Relaxed structures from a DFT study of the etch step (*N)3Si(NH2) + HF(g) + NH3(g) → (*N)2SiF(NH2) + *NH + NH3(g) (HF breaking the Si-N back bond, with NH3 as the proton's relay) on amorphous Si3N4 with 4.3 NH2 and 4.3 NH per nm²

They can include metastable forms, forms that only their symmetry keeps from distorting, and reference structures, such as a clean host or a free molecule. Many lattices were held, and may come from another functional. Learned potentials proposed many of the starting structures, and made any amorphous part.

A slab (1 F, 32 H, 47 N and 31 Si atoms), relaxed in r2SCAN+rVV10 with the first 39 atoms held:
111
Lattice="10.7284 0 0 0.5929 10.8538 0 0 0 25" pbc="T T F"
H 2.188 4.547 6
H 5.754 2.33 6.18
H 10.494 4.261 6.169
H 3.997 7.335 6.398
H 6.981 8.052 6.418
H 3.483 2.948 6.589
H 6.258 10.457 6.727
H 5.228 4.859 6.786
Si 1.007 4.577 6.898
H 1.956 8.568 7.009
H 10.335 1.802 7.179
N 3.734 6.919 7.282
Si 5.192 1.868 7.478
N 3.711 2.662 7.536
N 8.811 6.255 7.483
H 2.967 10.382 7.474
N 5.474 0.144 7.553
H 8.732 0.884 7.606
H 11.187 8.916 7.608
N 0.959 6.191 7.706
Si 7.428 7.49 7.714
N 8.138 0.096 7.828
Si 4.791 5.75 7.882
Si 2.231 7.385 7.867
N 10.335 8.554 8.019
N 1.193 3.546 8.275
Si 10.277 6.88 8.401
N 3.258 10.443 8.433
Si 10.619 2.415 8.501
N 6.178 6.616 8.522
Si 6.697 0.455 8.707
N 6.376 2.136 8.839
Si 2.889 3.427 8.774
Si 9.291 9.658 8.783
Si 8.696 4.95 8.914
N 7.897 8.588 8.904
N 9.094 3.269 8.985
N 3.942 4.813 9.137
N 2.371 7.853 9.543
Si 2.256 0.797 9.614
N 0.538 1.144 9.572
Si 3.473 9.256 9.628
Si 7.492 3.03 9.849
N 9.797 5.968 9.789
N 7.273 4.742 9.887
N 3.105 2.242 9.971
N 4.974 8.64 9.996
Si 6.636 8.92 10.031
Si 6.423 6.195 10.216
N 7.095 10.531 10.342
N 9.637 10.52 10.316
Si 3.907 5.092 10.821
N 3.386 10.551 10.83
Si 10.506 0.284 10.902
Si 1.956 7.05 11.084
N 7.008 7.603 11.112
N 2.27 5.338 11.219
N 5.009 6.274 11.237
N 7.772 2.481 11.476
Si 10.031 5.752 11.454
Si 8.413 10.349 11.515
Si 3.643 2.442 11.608
N 4.604 3.797 11.622
Si 4.719 7.929 11.603
N 0.964 9.704 11.621
N 10.517 4.131 11.844
N 11.107 7.066 11.752
N 3.041 7.971 12.122
N 4.744 1.265 12.204
Si 4.435 10.696 12.199
N 10.43 1.356 12.282
Si 9.402 2.804 12.305
Si 1.462 4.258 12.383
Si 10.633 8.581 12.423
N 8.959 8.871 12.372
N 2.166 2.664 12.465
H 5.009 4.02 12.529
N 8.713 6.034 12.508
Si 7.916 7.519 12.548
Si 6.434 1.803 12.592
N 5.245 9.261 12.598
Si 2.148 9.316 12.802
N 7.355 0.39 12.894
Si 1.206 1.469 13.211
H 8.592 5.338 13.24
N 2.961 10.812 13.326
H 5.837 9.127 13.415
H 7.929 10.723 13.759
N 6.121 2.812 13.913
N 8.996 3.262 13.923
N 0.883 8.794 13.871
N 1.637 4.867 13.971
N 7.038 7.672 14.039
H 1.734 5.866 14.09
H 6.788 3.49 14.246
H 6.387 6.926 14.268
H 5.197 2.842 14.384
H 9.851 3.503 14.424
H 3.344 10.834 14.351
H 8.516 2.555 14.472
H 2.334 4.353 14.524
H 0.984 8.084 14.584
N 0.901 1.9 14.814
H 7.638 7.819 14.843
F 3.583 2.923 15.116
H 1.73 2.3 15.268
H 0.334 1.328 15.422
H 3.716 1.363 15.579
N 3.652 0.322 15.723
H 5.188 10.811 15.803
H 3.205 0.161 16.619

A slab (1 F, 32 H, 47 N and 31 Si atoms), relaxed in r2SCAN+rVV10 with the first 39 atoms held:
111
Lattice="10.7284 0 0 0.5929 10.8538 0 0 0 25" pbc="T T F"
H 2.188 4.547 6
H 5.754 2.33 6.18
H 10.494 4.261 6.169
H 3.997 7.335 6.398
H 6.981 8.052 6.418
H 3.483 2.948 6.589
H 6.258 10.457 6.727
H 5.228 4.859 6.786
Si 1.007 4.577 6.898
H 1.956 8.568 7.009
H 10.335 1.802 7.179
N 3.734 6.919 7.282
Si 5.192 1.868 7.478
N 3.711 2.662 7.536
N 8.811 6.255 7.483
H 2.967 10.382 7.474
N 5.474 0.144 7.553
H 8.732 0.884 7.606
H 11.187 8.916 7.608
N 0.959 6.191 7.706
Si 7.428 7.49 7.714
N 8.138 0.096 7.828
Si 4.791 5.75 7.882
Si 2.231 7.385 7.867
N 10.335 8.554 8.019
N 1.193 3.546 8.275
Si 10.277 6.88 8.401
N 3.258 10.443 8.433
Si 10.619 2.415 8.501
N 6.178 6.616 8.522
Si 6.697 0.455 8.707
N 6.376 2.136 8.839
Si 2.889 3.427 8.774
Si 9.291 9.658 8.783
Si 8.696 4.95 8.914
N 7.897 8.588 8.904
N 9.094 3.269 8.985
N 3.942 4.813 9.137
N 2.371 7.853 9.543
Si 2.224 0.784 9.632
N 0.528 1.149 9.576
Si 3.493 9.249 9.619
Si 7.463 3.05 9.838
N 9.802 5.976 9.786
N 7.275 4.756 9.866
N 3.052 2.256 9.998
N 4.997 8.626 9.973
Si 6.662 8.923 10.043
Si 6.451 6.206 10.206
N 9.665 10.419 10.3
N 7.107 10.54 10.356
Si 3.931 5.086 10.825
N 3.427 10.547 10.845
Si 10.444 0.362 10.941
Si 1.994 7.051 11.111
N 7.071 7.589 11.1
N 5.041 6.264 11.238
N 2.316 5.321 11.323
Si 10.074 5.784 11.442
N 7.641 2.6 11.484
Si 8.456 10.345 11.525
Si 3.676 2.438 11.582
N 4.65 3.781 11.584
Si 4.746 7.914 11.575
N 0.413 7.112 11.741
N 1.012 9.823 11.702
N 10.531 4.145 11.804
N 3.088 7.998 12.121
Si 4.581 10.653 12.123
N 4.787 1.274 12.165
N 10.064 1.386 12.171
Si 9.329 2.847 12.251
Si 1.421 4.187 12.408
Si 10.705 8.634 12.445
N 9.02 8.888 12.426
Si 6.45 1.807 12.533
H 5.105 3.996 12.466
N 8.785 6.058 12.531
Si 7.975 7.533 12.543
N 5.386 9.222 12.504
N 2.286 2.645 12.629
Si 2.226 9.381 12.807
N 7.235 0.324 12.886
H 8.603 5.318 13.21
H 5.979 9.11 13.319
N 3.296 10.7 13.46
H 7.822 0.255 13.706
Si 2.083 1.529 13.905
N 6.167 2.795 13.907
N 8.975 3.401 13.886
N 0.994 8.786 13.892
H 10.605 1.223 13.961
N 1.335 4.774 14.032
N 7.071 7.641 14.047
H 6.827 3.484 14.233
H 0.855 5.656 14.157
H 6.452 6.852 14.214
H 9.863 3.657 14.319
H 3.812 10.386 14.326
H 5.348 2.671 14.483
H 8.576 2.685 14.484
H 1.167 7.993 14.498
H 2.183 4.766 14.585
N 0.598 1.428 14.677
H 7.713 7.694 14.833
F 3.195 1.848 15.034
H 5.255 0.028 15.247
H 5.763 9.266 15.431
H 0.542 0.79 15.461
N 5.235 10.128 15.549
H 5.07 10.265 16.54

A slab (1 F, 32 H, 47 N and 31 Si atoms), relaxed in r2SCAN+rVV10 with the first 39 atoms held:
111
Lattice="10.7284 0 0 0.5929 10.8538 0 0 0 25" pbc="T T F"
H 2.188 4.547 6
H 5.754 2.33 6.18
H 10.494 4.261 6.169
H 3.997 7.335 6.398
H 6.981 8.052 6.418
H 3.483 2.948 6.589
H 6.258 10.457 6.727
H 5.228 4.859 6.786
Si 1.007 4.577 6.898
H 1.956 8.568 7.009
H 10.335 1.802 7.179
N 3.734 6.919 7.282
Si 5.192 1.868 7.478
N 3.711 2.662 7.536
N 8.811 6.255 7.483
H 2.967 10.382 7.474
N 5.474 0.144 7.553
H 8.732 0.884 7.606
H 11.187 8.916 7.608
N 0.959 6.191 7.706
Si 7.428 7.49 7.714
N 8.138 0.096 7.828
Si 4.791 5.75 7.882
Si 2.231 7.385 7.867
N 10.335 8.554 8.019
N 1.193 3.546 8.275
Si 10.277 6.88 8.401
N 3.258 10.443 8.433
Si 10.619 2.415 8.501
N 6.178 6.616 8.522
Si 6.697 0.455 8.707
N 6.376 2.136 8.839
Si 2.889 3.427 8.774
Si 9.291 9.658 8.783
Si 8.696 4.95 8.914
N 7.897 8.588 8.904
N 9.094 3.269 8.985
N 3.942 4.813 9.137
N 2.371 7.853 9.543
Si 2.241 0.797 9.618
N 0.536 1.141 9.562
Si 3.474 9.259 9.629
Si 7.491 3.027 9.838
N 9.784 5.983 9.781
N 7.276 4.74 9.892
N 3.089 2.248 9.984
N 4.977 8.639 9.996
Si 6.643 8.918 10.035
Si 6.43 6.193 10.211
N 7.1 10.531 10.344
N 9.658 10.514 10.319
Si 3.912 5.082 10.822
N 3.388 10.554 10.84
Si 10.511 0.333 10.949
Si 1.962 7.042 11.088
N 7.023 7.591 11.103
N 5.017 6.262 11.239
N 2.283 5.325 11.264
Si 10.02 5.768 11.436
N 7.747 2.465 11.458
Si 8.434 10.352 11.508
Si 3.618 2.438 11.62
N 4.61 3.779 11.611
Si 4.725 7.919 11.592
N 11.107 7.073 11.731
N 0.969 9.729 11.652
N 10.485 4.139 11.763
N 3.052 7.959 12.123
N 4.738 1.269 12.219
Si 4.465 10.675 12.186
N 10.435 1.406 12.27
Si 9.421 2.784 12.273
Si 1.391 4.213 12.339
Si 10.64 8.586 12.42
N 8.961 8.873 12.382
Si 6.447 1.781 12.54
N 2.155 2.671 12.512
H 5.067 4.021 12.482
N 8.74 6.055 12.529
Si 7.915 7.524 12.549
N 5.3 9.246 12.562
Si 2.151 9.3 12.803
N 7.367 0.387 12.897
H 8.546 5.305 13.19
N 3.05 10.731 13.376
H 5.729 9.108 13.474
Si 1.41 1.495 13.594
H 7.823 10.657 13.71
N 6.167 2.78 13.902
N 8.975 3.338 13.871
N 0.9 8.741 13.873
N 1.298 4.77 13.975
N 7.027 7.644 14.044
H 0.948 5.704 14.141
H 6.844 3.452 14.234
H 6.374 6.89 14.233
H 5.255 2.829 14.33
H 9.829 3.673 14.319
H 3.449 10.617 14.32
H 10.123 0.738 14.543
H 8.638 2.588 14.467
H 1.035 7.979 14.525
H 2.086 4.569 14.578
N 0.232 1.235 14.8
F 2.525 1.912 14.833
H 7.636 7.734 14.85
H 5.395 0.586 15.213
N 4.61 0.066 15.6
H 0.539 1.071 15.747
H 3.953 0.781 15.905
H 5.547 10.443 16.426

A slab (1 F, 32 H, 47 N and 31 Si atoms), relaxed in r2SCAN+rVV10 with the first 39 atoms held:
111
Lattice="10.7284 0 0 0.5929 10.8538 0 0 0 25" pbc="T T F"
H 2.188 4.547 6
H 5.754 2.33 6.18
H 10.494 4.261 6.169
H 3.997 7.335 6.398
H 6.981 8.052 6.418
H 3.483 2.948 6.589
H 6.258 10.457 6.727
H 5.228 4.859 6.786
Si 1.007 4.577 6.898
H 1.956 8.568 7.009
H 10.335 1.802 7.179
N 3.734 6.919 7.282
Si 5.192 1.868 7.478
N 3.711 2.662 7.536
N 8.811 6.255 7.483
H 2.967 10.382 7.474
N 5.474 0.144 7.553
H 8.732 0.884 7.606
H 11.187 8.916 7.608
N 0.959 6.191 7.706
Si 7.428 7.49 7.714
N 8.138 0.096 7.828
Si 4.791 5.75 7.882
Si 2.231 7.385 7.867
N 10.335 8.554 8.019
N 1.193 3.546 8.275
Si 10.277 6.88 8.401
N 3.258 10.443 8.433
Si 10.619 2.415 8.501
N 6.178 6.616 8.522
Si 6.697 0.455 8.707
N 6.376 2.136 8.839
Si 2.889 3.427 8.774
Si 9.291 9.658 8.783
Si 8.696 4.95 8.914
N 7.897 8.588 8.904
N 9.094 3.269 8.985
N 3.942 4.813 9.137
N 2.371 7.853 9.543
Si 2.241 0.779 9.645
N 0.526 1.154 9.607
Si 3.491 9.254 9.623
Si 7.468 3.041 9.809
N 9.8 5.96 9.781
N 7.271 4.74 9.865
N 3.047 2.255 10.011
N 4.984 8.601 9.956
Si 6.65 8.907 10.055
Si 6.446 6.192 10.202
N 7.101 10.534 10.337
N 9.656 10.502 10.345
Si 3.887 5.088 10.819
N 3.412 10.529 10.85
Si 10.474 0.37 10.972
Si 1.944 7.068 11.059
N 7.105 7.55 11.058
N 2.241 5.351 11.194
N 5.036 6.239 11.235
N 7.657 2.54 11.444
Si 10.037 5.838 11.451
Si 8.407 10.361 11.532
N 11.082 7.19 11.647
Si 4.705 7.894 11.555
Si 3.519 2.397 11.677
N 4.459 3.782 11.694
N 0.979 9.874 11.822
N 10.488 4.219 11.889
N 3.047 7.937 12.111
N 4.7 1.257 12.223
Si 9.24 2.955 12.248
Si 4.504 10.605 12.217
N 10.229 1.541 12.255
Si 1.443 4.314 12.4
N 8.953 8.918 12.442
N 5.471 9.194 12.41
Si 6.371 1.807 12.539
H 4.962 4.037 12.532
N 8.758 6.101 12.543
Si 10.648 8.645 12.46
N 2.072 2.636 12.621
Si 7.912 7.552 12.553
N 7.328 0.439 12.881
Si 2.217 9.288 12.892
H 8.583 5.384 13.238
H 5.767 9.011 13.37
Si 0.746 1.793 13.452
N 3.324 10.445 13.465
H 2.382 6.041 13.725
N 8.727 3.416 13.848
N 1.759 5.251 13.807
H 7.922 10.795 13.759
N 6.08 2.795 13.917
N 0.93 8.658 13.909
N 7.011 7.617 14.048
H 5.134 2.909 14.243
H 6.696 3.557 14.16
H 6.467 6.789 14.265
H 8.348 2.643 14.387
F 0.522 3.098 14.447
H 9.508 3.773 14.382
H 1.041 7.794 14.428
H 3.448 10.697 14.436
H 0.879 10.571 14.57
N 0.485 0.703 14.724
H 1.631 4.918 14.746
H 7.602 7.823 14.846
H 3.122 2.33 14.919
H 1.095 0.815 15.525
H 4.369 1.61 15.699
N 3.368 1.779 15.741
H 3.206 2.371 16.55

A slab (1 F, 32 H, 47 N and 31 Si atoms), relaxed in r2SCAN+rVV10 with the first 39 atoms held:
111
Lattice="10.7284 0 0 0.5929 10.8538 0 0 0 25" pbc="T T F"
H 2.188 4.547 6
H 5.754 2.33 6.18
H 10.494 4.261 6.169
H 3.997 7.335 6.398
H 6.981 8.052 6.418
H 3.483 2.948 6.589
H 6.258 10.457 6.727
H 5.228 4.859 6.786
Si 1.007 4.577 6.898
H 1.956 8.568 7.009
H 10.335 1.802 7.179
N 3.734 6.919 7.282
Si 5.192 1.868 7.478
N 3.711 2.662 7.536
N 8.811 6.255 7.483
H 2.967 10.382 7.474
N 5.474 0.144 7.553
H 8.732 0.884 7.606
H 11.187 8.916 7.608
N 0.959 6.191 7.706
Si 7.428 7.49 7.714
N 8.138 0.096 7.828
Si 4.791 5.75 7.882
Si 2.231 7.385 7.867
N 10.335 8.554 8.019
N 1.193 3.546 8.275
Si 10.277 6.88 8.401
N 3.258 10.443 8.433
Si 10.619 2.415 8.501
N 6.178 6.616 8.522
Si 6.697 0.455 8.707
N 6.376 2.136 8.839
Si 2.889 3.427 8.774
Si 9.291 9.658 8.783
Si 8.696 4.95 8.914
N 7.897 8.588 8.904
N 9.094 3.269 8.985
N 3.942 4.813 9.137
N 2.371 7.853 9.543
Si 2.254 0.795 9.615
N 0.533 1.143 9.57
Si 3.474 9.263 9.636
Si 7.493 3.03 9.847
N 9.791 5.976 9.787
N 7.277 4.749 9.902
N 3.076 2.259 9.992
N 4.975 8.636 9.988
Si 6.625 8.927 10.008
Si 6.406 6.201 10.219
N 7.101 10.529 10.34
N 9.648 10.519 10.307
Si 3.921 5.083 10.823
N 3.395 10.559 10.811
Si 10.523 0.266 10.907
Si 1.997 7.073 11.112
N 6.953 7.632 11.139
N 4.998 6.277 11.24
N 2.303 5.342 11.272
Si 10.046 5.747 11.443
N 7.777 2.457 11.467
Si 8.43 10.296 11.49
Si 3.647 2.442 11.617
N 4.642 3.778 11.598
Si 4.769 7.955 11.627
N 0.955 9.672 11.613
N 10.516 4.105 11.787
N 0.409 7.037 11.76
N 3.072 8.018 12.146
N 4.72 1.245 12.218
N 10.463 1.349 12.289
Si 9.422 2.777 12.273
N 8.966 8.819 12.324
Si 4.324 10.705 12.28
Si 1.441 4.256 12.371
Si 10.641 8.551 12.413
Si 6.423 1.744 12.541
H 5.076 4.002 12.489
N 8.759 6.035 12.534
N 2.212 2.706 12.562
Si 7.9 7.485 12.556
N 5.224 9.285 12.692
Si 2.129 9.362 12.848
H 6.19 9.589 12.805
N 7.254 0.27 12.86
H 8.516 5.26 13.148
Si 1.262 1.42 13.244
N 2.904 10.835 13.321
H 7.608 0.019 13.771
N 6.216 2.775 13.87
N 9.012 3.248 13.894
N 1.477 4.995 13.94
N 0.848 8.788 13.876
N 6.959 7.396 13.999
H 6.859 3.512 14.112
H 0.808 5.74 14.09
H 3.423 5.794 14.23
H 6.301 8.129 14.231
H 5.091 5.928 14.257
H 8.471 2.572 14.423
H 5.378 2.748 14.444
H 9.876 3.398 14.414
H 0.968 8.095 14.603
H 1.447 4.335 14.711
N 0.846 1.924 14.84
N 4.268 5.653 14.794
H 7.473 7.106 14.822
H 4.075 4.292 15.21
H 0.223 1.301 15.342
H 1.685 2.064 15.402
F 3.844 3.312 15.477
H 4.21 6.291 15.582

A slab (1 F, 32 H, 47 N and 31 Si atoms), relaxed in r2SCAN+rVV10 with the first 39 atoms held:
111
Lattice="10.7284 0 0 0.5929 10.8538 0 0 0 25" pbc="T T F"
H 2.188 4.547 6
H 5.754 2.33 6.18
H 10.494 4.261 6.169
H 3.997 7.335 6.398
H 6.981 8.052 6.418
H 3.483 2.948 6.589
H 6.258 10.457 6.727
H 5.228 4.859 6.786
Si 1.007 4.577 6.898
H 1.956 8.568 7.009
H 10.335 1.802 7.179
N 3.734 6.919 7.282
Si 5.192 1.868 7.478
N 3.711 2.662 7.536
N 8.811 6.255 7.483
H 2.967 10.382 7.474
N 5.474 0.144 7.553
H 8.732 0.884 7.606
H 11.187 8.916 7.608
N 0.959 6.191 7.706
Si 7.428 7.49 7.714
N 8.138 0.096 7.828
Si 4.791 5.75 7.882
Si 2.231 7.385 7.867
N 10.335 8.554 8.019
N 1.193 3.546 8.275
Si 10.277 6.88 8.401
N 3.258 10.443 8.433
Si 10.619 2.415 8.501
N 6.178 6.616 8.522
Si 6.697 0.455 8.707
N 6.376 2.136 8.839
Si 2.889 3.427 8.774
Si 9.291 9.658 8.783
Si 8.696 4.95 8.914
N 7.897 8.588 8.904
N 9.094 3.269 8.985
N 3.942 4.813 9.137
N 2.371 7.853 9.543
Si 2.256 0.798 9.614
N 0.536 1.139 9.564
Si 3.479 9.263 9.635
Si 7.497 3.028 9.84
N 9.797 5.967 9.787
N 7.274 4.741 9.894
N 3.077 2.259 9.993
N 4.981 8.653 10.041
Si 6.645 8.911 10.038
Si 6.419 6.197 10.216
N 7.099 10.526 10.346
N 9.643 10.525 10.315
Si 3.916 5.092 10.822
N 3.406 10.56 10.809
Si 10.524 0.267 10.903
Si 1.959 7.063 11.106
N 7.032 7.585 11.094
N 5.002 6.285 11.24
N 2.289 5.34 11.262
Si 10.025 5.741 11.447
N 7.79 2.455 11.457
Si 8.422 10.336 11.509
Si 3.658 2.448 11.617
N 4.635 3.792 11.596
Si 4.7 7.937 11.631
N 0.953 9.67 11.605
N 10.512 4.103 11.8
N 11.103 7.046 11.764
N 4.741 1.255 12.216
N 3.029 7.984 12.157
N 10.493 1.348 12.282
Si 9.431 2.761 12.278
Si 4.369 10.703 12.252
Si 1.441 4.25 12.368
Si 10.621 8.57 12.42
N 8.941 8.852 12.359
H 5.099 4 12.478
N 8.733 6.022 12.535
Si 7.898 7.495 12.548
Si 6.447 1.772 12.552
N 2.226 2.707 12.567
N 5.26 9.258 12.661
Si 2.127 9.364 12.836
N 7.393 0.39 12.895
Si 1.286 1.41 13.24
H 8.529 5.261 13.179
N 2.942 10.818 13.316
H 5.138 9.066 13.652
H 7.877 10.682 13.727
N 6.182 2.859 13.831
N 9.015 3.202 13.909
N 1.488 4.995 13.938
N 0.844 8.809 13.875
N 7 7.421 14.04
H 0.832 5.755 14.072
H 6.907 3.471 14.172
H 3.375 5.769 14.302
H 8.54 2.46 14.414
H 5.368 2.797 14.435
H 9.88 3.375 14.419
H 5.033 6.021 14.355
H 6.799 8.306 14.486
H 0.953 8.123 14.61
H 1.419 4.335 14.706
H 7.473 6.836 14.721
N 0.874 1.906 14.841
N 4.22 5.705 14.884
H 0.252 1.281 15.341
H 4.1 4.33 15.32
H 1.712 2.049 15.403
F 3.905 3.349 15.596
H 4.1 6.348 15.661

A slab (1 F, 32 H, 47 N and 31 Si atoms), relaxed in r2SCAN+rVV10 with the first 39 atoms held:
111
Lattice="10.7284 0 0 0.5929 10.8538 0 0 0 25" pbc="T T F"
H 2.188 4.547 6
H 5.754 2.33 6.18
H 10.494 4.261 6.169
H 3.997 7.335 6.398
H 6.981 8.052 6.418
H 3.483 2.948 6.589
H 6.258 10.457 6.727
H 5.228 4.859 6.786
Si 1.007 4.577 6.898
H 1.956 8.568 7.009
H 10.335 1.802 7.179
N 3.734 6.919 7.282
Si 5.192 1.868 7.478
N 3.711 2.662 7.536
N 8.811 6.255 7.483
H 2.967 10.382 7.474
N 5.474 0.144 7.553
H 8.732 0.884 7.606
H 11.187 8.916 7.608
N 0.959 6.191 7.706
Si 7.428 7.49 7.714
N 8.138 0.096 7.828
Si 4.791 5.75 7.882
Si 2.231 7.385 7.867
N 10.335 8.554 8.019
N 1.193 3.546 8.275
Si 10.277 6.88 8.401
N 3.258 10.443 8.433
Si 10.619 2.415 8.501
N 6.178 6.616 8.522
Si 6.697 0.455 8.707
N 6.376 2.136 8.839
Si 2.889 3.427 8.774
Si 9.291 9.658 8.783
Si 8.696 4.95 8.914
N 7.897 8.588 8.904
N 9.094 3.269 8.985
N 3.942 4.813 9.137
N 2.371 7.853 9.543
Si 2.26 0.793 9.617
N 0.539 1.139 9.564
Si 3.487 9.261 9.627
Si 7.496 3.028 9.839
N 9.799 5.965 9.787
N 7.275 4.741 9.896
N 3.078 2.257 9.992
N 4.98 8.622 9.998
Si 6.639 8.917 10.04
Si 6.424 6.2 10.217
N 7.102 10.53 10.343
N 9.645 10.526 10.316
Si 3.923 5.097 10.823
N 3.426 10.555 10.806
Si 10.528 0.267 10.902
Si 1.961 7.071 11.102
N 7.04 7.588 11.098
N 2.296 5.347 11.268
N 5.014 6.285 11.257
Si 10.029 5.742 11.447
N 7.787 2.455 11.459
Si 8.424 10.34 11.509
Si 3.658 2.45 11.613
N 4.642 3.79 11.583
Si 4.695 7.948 11.616
N 0.964 9.674 11.601
N 10.513 4.106 11.813
N 11.107 7.048 11.763
N 3.031 7.992 12.147
N 4.741 1.266 12.226
N 10.494 1.35 12.28
Si 9.433 2.76 12.279
Si 4.374 10.708 12.264
Si 1.449 4.255 12.364
Si 10.637 8.575 12.42
N 8.961 8.862 12.37
Si 6.445 1.77 12.544
H 5.129 3.979 12.456
N 8.731 6.027 12.526
Si 7.92 7.512 12.542
N 2.228 2.713 12.563
N 5.259 9.278 12.587
Si 2.14 9.374 12.836
N 7.382 0.385 12.901
Si 1.288 1.418 13.241
H 8.565 5.313 13.229
N 2.938 10.835 13.309
H 5.772 9.13 13.451
H 7.848 10.663 13.723
N 6.17 2.879 13.824
N 9.013 3.162 13.922
N 1.51 4.997 13.941
N 0.855 8.818 13.873
H 0.988 5.864 14.011
N 7.037 7.655 14.035
H 6.962 3.357 14.234
H 6.356 6.932 14.236
H 8.603 2.364 14.402
H 9.877 3.353 14.427
H 4.986 5.017 14.445
H 5.447 2.635 14.495
H 3.343 5.293 14.556
H 0.965 8.157 14.629
H 1.227 4.362 14.684
N 0.885 1.933 14.839
H 7.631 7.77 14.848
N 4.203 5.081 15.089
H 0.262 1.313 15.345
H 1.739 2.051 15.387
H 3.941 3.727 15.58
F 3.762 2.74 15.795
H 4.379 5.821 15.758

A slab (1 F, 32 H, 47 N and 31 Si atoms), relaxed in r2SCAN+rVV10 with the first 39 atoms held:
111
Lattice="10.7284 0 0 0.5929 10.8538 0 0 0 25" pbc="T T F"
H 2.188 4.547 6
H 5.754 2.33 6.18
H 10.494 4.261 6.169
H 3.997 7.335 6.398
H 6.981 8.052 6.418
H 3.483 2.948 6.589
H 6.258 10.457 6.727
H 5.228 4.859 6.786
Si 1.007 4.577 6.898
H 1.956 8.568 7.009
H 10.335 1.802 7.179
N 3.734 6.919 7.282
Si 5.192 1.868 7.478
N 3.711 2.662 7.536
N 8.811 6.255 7.483
H 2.967 10.382 7.474
N 5.474 0.144 7.553
H 8.732 0.884 7.606
H 11.187 8.916 7.608
N 0.959 6.191 7.706
Si 7.428 7.49 7.714
N 8.138 0.096 7.828
Si 4.791 5.75 7.882
Si 2.231 7.385 7.867
N 10.335 8.554 8.019
N 1.193 3.546 8.275
Si 10.277 6.88 8.401
N 3.258 10.443 8.433
Si 10.619 2.415 8.501
N 6.178 6.616 8.522
Si 6.697 0.455 8.707
N 6.376 2.136 8.839
Si 2.889 3.427 8.774
Si 9.291 9.658 8.783
Si 8.696 4.95 8.914
N 7.897 8.588 8.904
N 9.094 3.269 8.985
N 3.942 4.813 9.137
N 2.371 7.853 9.543
Si 2.261 0.796 9.616
N 0.54 1.14 9.563
Si 3.483 9.258 9.626
Si 7.496 3.029 9.842
N 9.796 5.969 9.787
N 7.274 4.741 9.892
N 3.08 2.26 9.999
N 4.978 8.624 9.993
Si 6.636 8.92 10.035
Si 6.423 6.199 10.216
N 7.098 10.532 10.343
N 9.644 10.524 10.312
Si 3.915 5.094 10.821
N 3.422 10.556 10.806
Si 10.522 0.272 10.898
Si 1.965 7.061 11.099
N 7.022 7.597 11.106
N 5.011 6.279 11.248
N 2.29 5.339 11.258
Si 10.034 5.745 11.448
N 7.785 2.459 11.462
Si 8.424 10.341 11.506
Si 3.646 2.45 11.629
N 4.633 3.791 11.604
Si 4.705 7.941 11.61
N 0.966 9.684 11.604
N 10.525 4.118 11.814
N 11.112 7.051 11.761
N 3.036 7.99 12.138
Si 4.379 10.702 12.247
N 4.733 1.269 12.252
N 10.476 1.353 12.273
Si 9.432 2.78 12.286
Si 1.448 4.262 12.4
Si 10.64 8.575 12.414
N 8.964 8.864 12.362
H 5.074 4.044 12.481
N 8.723 6.028 12.512
Si 7.923 7.514 12.538
Si 6.445 1.78 12.56
N 2.216 2.701 12.578
N 5.248 9.274 12.595
Si 2.144 9.362 12.829
N 7.374 0.383 12.894
Si 1.26 1.416 13.239
H 8.592 5.326 13.237
N 2.943 10.827 13.315
H 5.855 9.147 13.399
H 7.91 10.685 13.738
N 6.211 2.808 13.901
N 9.017 3.244 13.906
N 0.86 8.813 13.872
N 1.455 4.925 13.988
N 7.044 7.674 14.035
H 1.388 5.931 14.062
H 6.919 3.475 14.175
H 6.331 6.977 14.223
H 5.309 2.956 14.335
H 9.876 3.517 14.384
H 8.614 2.493 14.458
H 2.174 4.564 14.607
H 0.959 8.127 14.608
N 0.805 1.853 14.827
H 7.657 7.716 14.842
H 3.386 0.345 15.027
H 4.974 0.629 15.409
H 0.248 1.201 15.362
H 1.513 2.297 15.4
F 3.595 3.215 15.615
N 4.017 0.783 15.714
H 3.768 2.194 15.703
H 3.893 0.327 16.611
